Relaxed crystal structures

TaMo2Be2 (P4/mbm), relaxed in r2SCAN:
{"group": "P4/mbm", "cell": {"a": 6.301, "c": 3.248}, "sites": [["Ta", "2a", 0, 0, 0], ["Mo", "4h", 0.1768, 0.6768, 0.5], ["Be", "4g", 0.385, 0.885, 0]]}

TaNb2B2 (P4/mbm), relaxed in r2SCAN:
{"group": "P4/mbm", "cell": {"a": 6.193, "c": 3.304}, "sites": [["Ta", "2a", 0, 0, 0], ["Nb", "4h", 0.1776, 0.6776, 0.5], ["B", "4g", 0.3932, 0.8932, 0]]}

Hf2TaGe2 (P4/mbm), relaxed in r2SCAN:
{"group": "P4/mbm", "cell": {"a": 6.916, "c": 3.734}, "sites": [["Hf", "4g", 0.1729, 0.6729, 0], ["Ta", "2b", 0, 0, 0.5], ["Ge", "4h", 0.3695, 0.8695, 0.5]]}

Ta3Be2 (P4/mbm), relaxed in r2SCAN:
{"group": "P4/mbm", "cell": {"a": 6.494, "c": 3.337}, "sites": [["Ta", "2a", 0, 0, 0], ["Ta", "4h", 0.179, 0.679, 0.5], ["Be", "4g", 0.3859, 0.8859, 0]]}

TaMo2B2 (P4/mbm), relaxed in r2SCAN:
{"group": "P4/mbm", "cell": {"a": 6.093, "c": 3.172}, "sites": [["Ta", "2a", 0, 0, 0], ["Mo", "4h", 0.1741, 0.6741, 0.5], ["B", "4g", 0.3894, 0.8894, 0]]}

Ta2PtBe2 (P4/mbm), relaxed in r2SCAN:
{"group": "P4/mbm", "cell": {"a": 5.985, "c": 3.676}, "sites": [["Ta", "4g", 0.171, 0.671, 0], ["Pt", "2b", 0, 0, 0.5], ["Be", "4h", 0.3729, 0.8729, 0.5]]}

Ta2ReB2 (P4/mbm), relaxed in r2SCAN:
{"group": "P4/mbm", "cell": {"a": 6.014, "c": 3.291}, "sites": [["Ta", "4g", 0.1745, 0.6745, 0], ["Re", "2b", 0, 0, 0.5], ["B", "4h", 0.3872, 0.8872, 0.5]]}
